Relaxed structures: R-3m PtTe(0001) on P63/mmc Os(0001)

4 cells of PtTe(0001) on 9 of Os(0001), with [2-1-10] along [11-20]; the film is strained by +3.4% and +3.4% in the plane and −3.9% along its normal. The learned potential PET-MAD placed the film on the substrate, for up to three pairs of terminations. DFT then relaxed up to 6 Å on each side of the interface, with the rest of the substrate held and the rest of the film rigid, and the same atoms of each slab alone.

The interface (54 Os, 16 Pt and 16 Te atoms), relaxed in r2SCAN+rVV10:
86
Lattice="8.1854 0 0 -4.0927 7.0887 0 0 0 38.4" pbc="T T F"
Os 0.004 1.578 7.524
Os 2.732 1.578 7.524
Os 5.46 1.578 7.524
Os -1.361 3.941 7.524
Os 1.368 3.941 7.524
Os 4.096 3.941 7.524
Os -2.725 6.303 7.524
Os 0.004 6.303 7.524
Os 2.732 6.303 7.524
Os 1.367 0.789 9.611
Os 4.096 0.789 9.611
Os 6.824 0.789 9.611
Os 0.003 3.152 9.611
Os 2.731 3.152 9.611
Os 5.46 3.152 9.611
Os -1.361 5.515 9.611
Os 1.367 5.515 9.611
Os 4.096 5.515 9.611
Os 0.001 1.576 11.791
Os 2.729 1.576 11.791
Os 5.457 1.576 11.791
Os -1.364 3.938 11.791
Os 1.365 3.938 11.791
Os 4.093 3.938 11.791
Os -2.728 6.301 11.791
Os 0.001 6.301 11.791
Os 2.729 6.301 11.791
Os 1.381 0.778 13.984
Os 4.112 0.781 13.989
Os 6.834 0.782 13.988
Os 0.012 3.142 13.988
Os 2.748 3.141 13.987
Os 5.472 3.142 14
Os -1.349 5.501 13.989
Os 1.38 5.505 13.982
Os 4.111 5.502 13.987
Os 0.011 1.569 16.119
Os 2.735 1.569 16.119
Os 1.37 3.929 16.118
Os -2.72 6.298 16.121
Os 0.004 6.299 16.12
Os 2.739 6.301 16.119
Os 5.462 1.569 16.152
Os -1.356 3.937 16.153
Os 4.094 3.937 16.154
Os 1.377 0.78 18.212
Os 4.11 0.777 18.212
Os 6.823 0.786 18.21
Os 0.002 3.148 18.21
Os 2.732 3.149 18.209
Os 5.459 3.15 18.236
Os -1.347 5.502 18.214
Os 1.378 5.505 18.175
Os 4.096 5.51 18.212
Te 5.452 0.811 20.585
Te -0.72 4.299 20.586
Te 3.424 4.307 20.576
Te 1.378 0.766 20.814
Pt 5.448 3.138 21.832
Pt 1.353 3.143 21.896
Pt -0.66 6.665 21.887
Pt 3.399 6.683 21.893
Pt 3.397 1.944 23.274
Pt -0.685 1.953 23.282
Pt -2.729 5.512 23.275
Pt 1.365 5.497 23.263
Te 5.442 0.79 24.426
Te -0.706 4.319 24.424
Te 3.42 4.309 24.416
Te 1.344 0.781 24.516
Te 1.424 3.101 27.162
Te 5.517 3.101 27.162
Te -0.622 6.645 27.162
Te 3.47 6.645 27.162
Pt -0.621 1.917 28.335
Pt 3.472 1.917 28.335
Pt -2.667 5.462 28.335
Pt 1.426 5.462 28.335
Pt 1.425 0.734 29.774
Pt 5.518 0.734 29.774
Pt -0.621 4.278 29.774
Pt 3.472 4.278 29.774
Te 1.426 3.096 30.909
Te 5.518 3.096 30.909
Te -0.621 6.641 30.909
Te 3.472 6.641 30.909

The strained slab of R-3m PtTe(0001) alone (16 Pt and 16 Te atoms), relaxed in r2SCAN+rVV10:
32
Lattice="8.1854 0 0 -4.0927 7.0887 0 0 0 24" pbc="T T F"
Te 1.388 0.747 6.872
Te 5.48 0.747 6.872
Te -0.659 4.292 6.872
Te 3.434 4.292 6.872
Pt 1.382 3.114 8.025
Pt 5.475 3.114 8.025
Pt -0.664 6.658 8.025
Pt 3.428 6.658 8.025
Pt -0.658 1.929 9.447
Pt 3.434 1.929 9.447
Pt -2.705 5.474 9.447
Pt 1.388 5.474 9.447
Te 1.379 0.753 10.62
Te 5.472 0.753 10.62
Te -0.667 4.298 10.62
Te 3.425 4.298 10.62
Te 1.36 3.13 13.342
Te 5.452 3.13 13.342
Te -0.687 6.674 13.342
Te 3.406 6.674 13.342
Pt -0.685 1.947 14.515
Pt 3.408 1.947 14.515
Pt -2.731 5.491 14.515
Pt 1.361 5.491 14.515
Pt 1.361 0.763 15.954
Pt 5.454 0.763 15.954
Pt -0.685 4.308 15.954
Pt 3.408 4.308 15.954
Te 1.361 3.126 17.089
Te 5.454 3.126 17.089
Te -0.685 6.67 17.089
Te 3.408 6.67 17.089
